Relaxed surfaces of LaAu11Zn (C2/m)

Miller indices refer to the conventional cell with roughly a = 5.6 Å, b = 13.3 Å, c = 7.3 Å, beta = 110.9°. A slab's termination, or an adsorbate's site, needn't be the most stable one. Unless it was free, the lattice is the bulk crystal's, which may come from another functional.

A (110) slab (22 Au, 2 La and 2 Zn atoms), relaxed in RPBE with the first 11 atoms held:
26
Lattice="7.3059 0 0 -1.0048 7.2852 0 0 0 23.9607" pbc="T T F"
Au 5.705 4.344 10.216
Au 2.878 1.32 10.34
Zn 0.639 2.832 10.278
Au 3.789 6.475 10.278
Au 1.089 5.606 11.05
Au 5.705 1.67 11.247
Au 3.789 0.134 12.725
Au 1.089 1.295 12.713
Au -0.366 3.776 12.725
La 3.287 3.776 12.725
Au 5.485 6.257 12.736
Au -0.464 4.155 7.491
Au 4.363 5.592 7.493
Au 1.202 1.929 7.876
Au 1.877 6.811 7.854
La 5.135 1.732 8.133
Au -0.812 6.833 8.907
Au 2.863 3.951 9.268
Au 5.654 2.317 14.962
Zn 6.197 5.026 15.122
Au 1.501 5.889 15.148
Au 3.049 1.39 15.248
Au 0.964 3.215 15.278
Au 4.148 6.788 15.278
Au 0.422 0.403 15.362
Au 3.652 4.106 15.734

A (110) slab (22 Au, 2 La and 2 Zn atoms), relaxed in RPBE with the first 13 atoms held:
26
Lattice="7.3059 0 0 -1.0048 7.2852 0 0 0 23.9607" pbc="T T F"
Au 3.652 4.106 6.976
Au 0.422 0.403 7.349
Au 0.964 3.215 7.433
Au 4.148 6.788 7.433
Au 3.049 1.39 7.463
Zn 6.197 5.026 7.589
Au 1.501 5.889 7.563
Au 5.654 2.317 7.748
Au 3.789 0.134 9.986
Au 1.089 1.295 9.997
Au -0.366 3.776 9.986
La 3.287 3.776 9.986
Au 5.485 6.257 9.974
Au 5.846 1.513 11.478
Au 1.049 5.654 11.587
Au 2.765 1.287 12.344
Zn 0.634 2.975 12.33
Au 5.518 4.187 12.466
Au 3.784 6.4 12.458
Au 2.793 3.922 13.498
Au -0.877 6.725 13.781
La 5.076 1.657 14.54
Au 1.12 1.869 14.715
Au 1.8 6.711 14.786
Au -0.521 4.104 15.158
Au 4.306 5.555 15.274

A (110) slab with H added as an adsorbate (22 Au, 1 H, 2 La and 2 Zn atoms), relaxed in RPBE with the first 13 atoms held:
27
Lattice="7.3059 0 0 -1.0048 7.2852 0 0 0 23.9607" pbc="T T F"
Au 3.652 4.106 6.976
Au 0.422 0.403 7.349
Au 0.964 3.215 7.433
Au 4.148 6.788 7.433
Au 3.049 1.39 7.463
Zn 6.197 5.026 7.589
Au 1.501 5.889 7.563
Au 5.654 2.317 7.748
Au 3.789 0.134 9.986
Au 1.089 1.295 9.997
Au -0.366 3.776 9.986
La 3.287 3.776 9.986
Au 5.485 6.257 9.974
Au 5.831 1.544 11.433
Au 1.077 5.658 11.451
Au 2.877 1.441 12.271
Zn 0.615 2.962 12.319
Au 5.462 4.211 12.487
Au 3.8 6.47 12.541
Au 2.731 3.994 13.518
Au 1.584 6.554 14.317
Au 6.013 6.551 14.342
Au 1.116 1.609 14.604
La 5.065 1.773 14.555
Au 0.077 4.119 14.842
Au 4.693 4.539 15.681
H 3.903 3.554 16.7

A (110) slab with H added as an adsorbate (22 Au, 1 H, 2 La and 2 Zn atoms), relaxed in RPBE with the first 13 atoms held:
27
Lattice="7.3059 0 0 -1.0048 7.2852 0 0 0 23.9607" pbc="T T F"
Au 3.652 4.106 6.976
Au 0.422 0.403 7.349
Au 0.964 3.215 7.433
Au 4.148 6.788 7.433
Au 3.049 1.39 7.463
Zn 6.197 5.026 7.589
Au 1.501 5.889 7.563
Au 5.654 2.317 7.748
Au 3.789 0.134 9.986
Au 1.089 1.295 9.997
Au -0.366 3.776 9.986
La 3.287 3.776 9.986
Au 5.485 6.257 9.974
Au 5.725 1.634 11.435
Au 1.072 5.623 11.564
Au 2.892 1.542 12.257
Au 5.679 4.398 12.405
Zn 0.592 2.77 12.51
Au 3.673 6.476 12.506
Au 7.239 0.128 13.533
Au 2.669 4.109 13.654
La 5.008 2.034 14.594
Au 1.763 1.706 15.003
Au 0.062 3.964 15.015
Au 4.953 5.252 15.033
Au 2.505 6.58 15.211
H 2.77 0.637 16.077

A (110) slab with Cl added as an adsorbate (22 Au, 1 Cl, 2 La and 2 Zn atoms), relaxed in RPBE with the first 13 atoms held:
27
Lattice="7.3059 0 0 -1.0048 7.2852 0 0 0 23.9607" pbc="T T F"
Au 3.652 4.106 6.976
Au 0.422 0.403 7.349
Au 0.964 3.215 7.433
Au 4.148 6.788 7.433
Au 3.049 1.39 7.463
Zn 6.197 5.026 7.589
Au 1.501 5.889 7.563
Au 5.654 2.317 7.748
Au 3.789 0.134 9.986
Au 1.089 1.295 9.997
Au -0.366 3.776 9.986
La 3.287 3.776 9.986
Au 5.485 6.257 9.974
Au 5.867 1.487 11.482
Au 1.129 5.587 11.488
Au 2.995 1.501 12.295
Zn 0.656 2.931 12.308
Au 5.402 4.086 12.487
Au 3.761 6.387 12.49
Au 2.693 3.949 13.696
Au 6.153 6.625 13.856
Au 1.612 6.536 14.325
Au 1.185 1.624 14.609
La 5.111 1.623 14.918
Au 0.042 4.115 14.872
Au 4.717 4.678 15.463
Cl 4.638 0.553 17.23

A (110) slab (22 Au, 2 La and 2 Zn atoms), relaxed in RPBE with the first 13 atoms held:
26
Lattice="7.3059 0 0 -1.0048 7.2852 0 0 0 23.9607" pbc="T T F"
Au 3.652 4.106 6.976
Au 0.422 0.403 7.349
Au 0.964 3.215 7.433
Au 4.148 6.788 7.433
Au 3.049 1.39 7.463
Zn 6.197 5.026 7.589
Au 1.501 5.889 7.563
Au 5.654 2.317 7.748
Au 3.789 0.134 9.986
Au 1.089 1.295 9.997
Au -0.366 3.776 9.986
La 3.287 3.776 9.986
Au 5.485 6.257 9.974
Au 5.846 1.526 11.459
Au 1.12 5.602 11.498
Au 2.903 1.48 12.271
Zn 0.637 2.987 12.343
Au 5.447 4.166 12.498
Au 3.778 6.419 12.518
Au 2.706 3.956 13.724
Au 6.07 6.57 14.135
Au 1.618 6.541 14.369
Au 1.155 1.607 14.635
La 5.079 1.726 14.569
Au 0.039 4.103 14.955
Au 4.677 4.485 15.679
